Relaxed structures: EuSi2 on GaAs(001)

The contact is strained to fit the semiconductor's face, in one or more orientations, and the learned potential PET-MAD chose the terminations. DFT then relaxed each cell, with the semiconductor's middle held.

A periodic cell with two interfaces (As46Eu27Ga40Si40), relaxed in r2SCAN:
153
Lattice="4.0097 8.0194 0 -8.0194 4.0097 0 -1.0383 5.2224 45.4826" pbc="T T T"
As -4.01 2.005 0
As 0 2.005 0
As -4.01 6.015 0
As 0 6.015 0
As -4.01 10.024 0
Ga -2.005 2.005 1.418
Ga -6.015 6.015 1.418
Ga -2.005 6.015 1.418
Ga 2.005 6.015 1.418
Ga -2.005 10.024 1.418
As -6.015 4.01 2.835
As -2.005 4.01 2.835
As -6.015 8.019 2.835
As -2.005 8.019 2.835
As 2.005 8.019 2.835
Ga -4.01 4.01 4.253
Ga 0 4.01 4.253
Ga -4.01 8.019 4.253
Ga 0 8.019 4.253
Ga -4.01 12.029 4.253
As 0.04 1.989 5.694
As -4.047 6.03 5.712
As 0.005 6.009 5.679
As -4.006 10.027 5.712
As -0.034 10.041 5.675
Ga -2.009 1.967 7.022
Ga 1.996 5.93 7.128
Ga -2.011 6.122 7.078
Ga -6.023 6 7.226
Ga -2.005 10.116 7.163
As -1.975 4.034 8.33
As 1.93 7.969 8.434
As -1.961 8.136 8.553
As -6.003 7.968 8.72
As -6.006 4.041 8.783
Ga -3.729 3.942 9.977
Ga -0.174 4.055 9.955
Ga 0.036 8.04 10.012
Ga -4.252 11.973 10.002
Ga -3.852 8.061 10.098
As -0.812 2.016 11.338
As -3.027 6.003 11.437
As -0.503 6.049 11.441
As -4.63 9.991 11.491
As 0.683 10.018 11.47
Eu -5.913 5.833 11.791
As -2.83 10.533 13.073
Eu 1.52 5.493 14.148
Eu -2.334 7.43 14.171
Eu -0.214 11.373 14.243
Eu -4.526 13.279 14.348
Si -5.468 6.363 15.101
Si -1.385 4.357 15.248
Si 0.582 8.372 15.264
Si -3.486 10.425 15.4
Si -4.465 8.306 16.294
Si -0.433 6.37 16.435
Si -2.339 12.449 16.367
Si 1.617 10.407 16.479
Eu -3.411 5.392 17.515
Eu -7.416 7.393 17.529
Eu -1.398 9.397 17.555
Eu -5.463 11.415 17.578
Si -4.424 8.406 18.641
Si -0.418 6.397 18.75
Si -2.417 12.427 18.691
Si 1.592 10.413 18.782
Si -2.443 7.394 19.75
Si -6.432 9.387 19.756
Si -0.431 11.426 19.764
Si -4.418 13.42 19.77
Eu -1.421 4.401 20.934
Eu -5.429 6.408 20.897
Eu 0.574 8.405 20.931
Eu -3.431 10.411 20.891
Si -2.446 7.415 22.064
Si -6.429 9.406 22.069
Si -0.433 11.425 22.074
Si -4.415 13.414 22.079
Si -3.44 5.407 23.129
Si -7.43 7.401 23.132
Si -1.437 9.419 23.122
Si -5.428 11.416 23.122
Eu -0.428 6.408 24.266
Eu -4.436 8.411 24.277
Eu 1.584 10.418 24.274
Eu -2.424 12.424 24.282
Si -3.439 5.399 25.437
Si -7.44 7.402 25.441
Si -1.426 9.425 25.429
Si -5.432 11.428 25.431
Si -1.427 4.41 26.465
Si -5.429 6.414 26.477
Si 0.575 8.408 26.451
Si -3.434 10.416 26.454
Eu -2.44 7.412 27.597
Eu -6.451 9.419 27.601
Eu -0.412 11.422 27.661
Eu -4.419 13.426 27.656
Si -1.485 4.343 28.782
Si -5.444 6.334 28.793
Si 0.62 8.468 28.76
Si -3.378 10.491 28.761
Si -0.473 6.411 29.739
Si -4.462 8.446 29.735
Si 1.598 10.401 29.948
Si -2.422 12.432 29.955
Eu -1.401 9.453 30.943
Eu -7.497 7.409 31.018
Eu -5.435 11.381 30.989
Eu -3.473 5.323 31.214
As -0.369 6.391 32.077
As -4.225 8.305 32.069
As -0.87 11.125 33.767
Eu -6.229 9.324 33.995
As -4.902 12.12 34.078
As -4.751 14.638 34.089
Eu -1.811 8.172 34.213
Ga 1.022 11.135 35.343
Ga -2.843 11.398 35.3
Ga 0.885 7.577 35.512
Ga -4.338 7.102 35.611
Ga -2.988 15.05 35.872
As -3.133 9.255 36.782
As 0.956 13.24 36.759
As -7.041 9.31 36.97
As 0.984 9.382 37.092
As -2.967 13.05 37.157
Ga -1.085 5.29 38.302
Ga -1.123 9.241 38.325
Ga -5.045 9.232 38.377
Ga -0.906 13.17 38.427
Ga -5.04 13.236 38.471
As -5.017 7.208 39.802
As -1.06 7.25 39.789
As -5.053 11.213 39.84
As -1.037 11.191 39.84
As -5.041 15.304 39.795
Ga -3.043 7.227 41.23
Ga -7.053 11.237 41.23
Ga -3.043 11.237 41.23
Ga 0.967 11.237 41.23
Ga -3.043 15.247 41.23
As -7.053 9.232 42.647
As -3.043 9.232 42.647
As 0.967 9.232 42.647
As -3.043 13.242 42.647
As 0.967 13.242 42.647
Ga -1.038 5.222 44.065
Ga -5.048 9.232 44.065
Ga -1.038 9.232 44.065
Ga -5.048 13.242 44.065
Ga -1.038 13.242 44.065

A periodic cell with two interfaces (As45Eu23Ga40Si30), relaxed in r2SCAN:
138
Lattice="4.0097 8.0194 0 -8.0194 4.0097 0 0.4857 3.8842 39.4593" pbc="T T T"
As -4.01 2.005 0
As 0 2.005 0
As -4.01 6.015 0
As 0 6.015 0
As -4.01 10.024 0
Ga -2.005 2.005 1.418
Ga -6.015 6.015 1.418
Ga -2.005 6.015 1.418
Ga 2.005 6.015 1.418
Ga -2.005 10.024 1.418
As -6.015 4.01 2.835
As -2.005 4.01 2.835
As -6.015 8.019 2.835
As -2.005 8.019 2.835
As 2.005 8.019 2.835
Ga -4.01 4.01 4.253
Ga 0 4.01 4.253
Ga -4.01 8.019 4.253
Ga 0 8.019 4.253
Ga -4.01 12.029 4.253
As -0.027 2.006 5.702
As -4.019 6.012 5.686
As -0.029 6.033 5.683
As -4.002 10.038 5.654
As 0.035 10.011 5.696
Ga -6.033 6.013 7.106
Ga -2.032 6.047 7.139
Ga 2.009 6.12 7.05
Ga -1.998 9.948 7.07
Ga -1.996 1.983 7.213
As -5.835 3.945 8.449
As -6.117 8.126 8.41
As -2.019 8.014 8.549
As -1.998 4.079 8.694
As 2.033 7.971 8.67
Ga -4.182 8.097 9.801
Ga -3.722 11.921 9.895
Ga 0.156 4.19 10.107
Ga -4.128 4.11 10.242
Eu 2.081 9.961 10.717
Eu -1.315 8.319 11.323
As -7.149 5.966 11.409
As -4.68 6.246 11.415
As -4.013 9.998 11.452
Ga 1.737 7.062 11.759
As -0.218 5.449 12.21
As 0.081 10.839 12.544
Eu -3.092 5.403 14.129
Eu -5.579 8.653 14.077
Eu -2.406 11.138 14.189
Eu -0.757 2.386 14.271
Eu 0.124 7.932 14.392
Si -2.753 8.282 15.432
Si -5.927 5.91 15.5
Si 2.883 7.515 15.471
Si -0.329 5.105 15.57
Si 0.458 10.727 15.564
Si -3.947 9.9 16.724
Si 0.878 3.494 16.778
Si -4.749 4.316 16.79
Si -1.568 6.697 16.771
Si 1.7 9.125 16.767
Eu 1.272 6.306 17.936
Eu -1.143 9.511 17.943
Eu -1.938 3.9 17.983
Eu -4.345 7.117 17.964
Eu -3.541 12.731 17.953
Si -1.524 6.697 19.136
Si 1.682 9.08 19.117
Si -3.984 9.918 19.11
Si 0.876 3.534 19.152
Si -0.74 12.355 19.161
Si 0.097 7.882 20.361
Si -5.513 8.734 20.443
Si 3.264 10.311 20.377
Si -2.379 11.136 20.356
Si -3.172 5.52 20.505
Eu 0.452 10.684 21.434
Eu -2.627 8.304 21.486
Eu -0.304 5.108 21.58
Eu -6.017 5.945 21.551
Eu 2.784 7.568 21.692
Si -2.433 11.054 22.714
Si -3.297 5.405 23.053
Si 3.085 10.442 23.459
Si 0.883 3.774 24.144
Si -1.537 6.788 24.064
Si -0.994 9.836 24.156
Si -3.324 12.703 24.211
Si 0.922 11.305 24.271
Si 0.778 6.132 24.352
Si -5.38 6.181 24.499
Eu -4.076 9.282 24.542
Eu 2.436 7.996 26.615
Eu -1.36 4.056 26.67
Eu -1.412 11.915 26.663
Eu -1.428 7.924 26.889
Eu -5.667 7.828 27.155
As -3.562 9.946 27.816
As -3.476 5.899 28.036
As 0.563 9.977 27.985
As -3.568 13.851 28.047
As 0.491 5.98 28.129
Ga -1.484 9.93 29.453
Ga 2.495 9.912 29.545
Ga -5.493 9.977 29.533
Ga -1.537 5.888 29.594
Ga -1.491 13.849 29.557
As -5.512 7.908 30.909
As -1.529 7.938 30.929
As 2.504 7.922 30.98
As -1.528 11.871 30.958
As 2.497 11.899 30.98
Ga 0.506 3.896 32.355
Ga -3.525 7.91 32.352
Ga 0.476 7.899 32.36
Ga -3.524 11.909 32.392
Ga 0.493 11.895 32.377
As -3.527 5.897 33.776
As 0.485 5.894 33.782
As -3.527 9.898 33.793
As 0.486 9.894 33.792
As -3.513 13.923 33.787
Ga -1.519 5.889 35.206
Ga -5.529 9.899 35.206
Ga -1.519 9.899 35.206
Ga 2.491 9.899 35.206
Ga -1.519 13.908 35.206
As -5.529 7.894 36.624
As -1.519 7.894 36.624
As 2.491 7.894 36.624
As -1.519 11.904 36.624
As 2.491 11.904 36.624
Ga 0.486 3.884 38.042
Ga -3.524 7.894 38.042
Ga 0.486 7.894 38.042
Ga -3.524 11.904 38.042
Ga 0.486 11.904 38.042

A periodic cell with two interfaces (As36Eu18Ga32Si24), relaxed in r2SCAN:
110
Lattice="8.0194 0 0 0 8.0194 0 -1.8289 0.2843 38.6352" pbc="T T T"
As 0 2.005 0
As 4.01 2.005 0
As 0 6.015 0
As 4.01 6.015 0
Ga 2.005 2.005 1.418
Ga 6.015 2.005 1.418
Ga 2.005 6.015 1.418
Ga 6.015 6.015 1.418
As 2.005 4.01 2.835
As 6.015 4.01 2.835
As 2.005 8.019 2.835
As 6.015 8.019 2.835
Ga 0 4.01 4.253
Ga 4.01 4.01 4.253
Ga 0 8.019 4.253
Ga 4.01 8.019 4.253
As -0.02 2.002 5.707
As 4.05 2.001 5.664
As -0.035 6.011 5.69
As 4.031 6.011 5.67
Ga 2.008 5.972 7.044
Ga 2.038 1.963 7.051
Ga 6.003 1.955 7.185
Ga 5.992 6.103 7.174
As 2.067 3.958 8.489
As 1.865 7.936 8.503
As 6.043 4.049 8.613
As 5.722 8.045 8.663
Ga -0.193 0.074 9.875
Ga 4.058 4.837 9.908
Ga 0.101 3.977 10.012
Eu 3.598 1.759 10.223
Ga 2.67 6.706 10.663
As 0.341 1.952 11.341
As 0.315 6.077 11.294
As 4.169 3.809 12.484
As 4.186 7.771 12.514
Eu 6.227 1.795 13.602
Eu 6.229 5.791 13.617
Eu 2.115 1.8 13.743
Eu 2.113 5.76 13.766
Si 4.178 3.771 14.924
Si 0.159 7.799 14.95
Si 4.159 7.795 14.935
Si 0.122 3.787 14.967
Si 0.131 1.778 16.211
Si 4.154 1.778 16.18
Si 0.13 5.794 16.219
Si 4.167 5.778 16.161
Eu 2.147 3.782 17.376
Eu 6.148 3.78 17.37
Eu 2.148 7.79 17.366
Eu 6.149 7.79 17.363
Si 0.137 1.771 18.535
Si 4.142 1.77 18.533
Si 0.137 5.788 18.544
Si 4.142 5.789 18.516
Si 2.143 1.767 19.763
Si 6.146 1.776 19.756
Si 2.146 5.792 19.767
Si 6.142 5.791 19.754
Eu 0.133 3.775 20.892
Eu 4.136 3.782 20.931
Eu 0.138 7.797 20.911
Eu 4.143 7.79 20.927
Si 2.12 1.759 22.113
Si 6.171 1.788 22.097
Si 2.096 5.782 22.12
Si 6.208 5.795 22.096
Si 2.081 3.755 23.355
Si 6.171 3.785 23.387
Si 2.115 7.783 23.438
Si 6.192 7.819 23.365
Eu 4.194 5.811 24.396
Eu 0.112 1.766 24.708
Eu 4.142 1.827 24.683
Eu 0.123 5.754 24.717
As 2.797 4.199 26.432
As 5.934 6.628 26.917
Ga 5.198 4.369 27.235
As 2.201 1.991 27.299
As 6.075 2.129 27.264
Eu 2.966 6.598 28.228
Ga -0.235 6.392 28.504
Ga 0.104 2.313 28.672
Ga 4.165 2.052 28.96
As 4.177 4.308 29.98
As 0.137 4.376 30.003
As 0.186 0.283 30.086
As 4.26 8.089 30.294
Ga 2.186 4.318 31.455
Ga 6.137 4.298 31.464
Ga 2.217 0.293 31.579
Ga 6.246 0.292 31.625
As 2.158 2.328 32.941
As 6.205 2.329 32.965
As 2.167 6.285 32.961
As 6.204 6.268 32.965
Ga 0.176 2.289 34.382
Ga 4.186 2.289 34.382
Ga 0.176 6.299 34.382
Ga 4.186 6.299 34.382
As 0.176 0.284 35.8
As 4.186 0.284 35.8
As 0.176 4.294 35.8
As 4.186 4.294 35.8
Ga 2.181 0.284 37.218
Ga 6.19 0.284 37.218
Ga 2.181 4.294 37.218
Ga 6.19 4.294 37.218
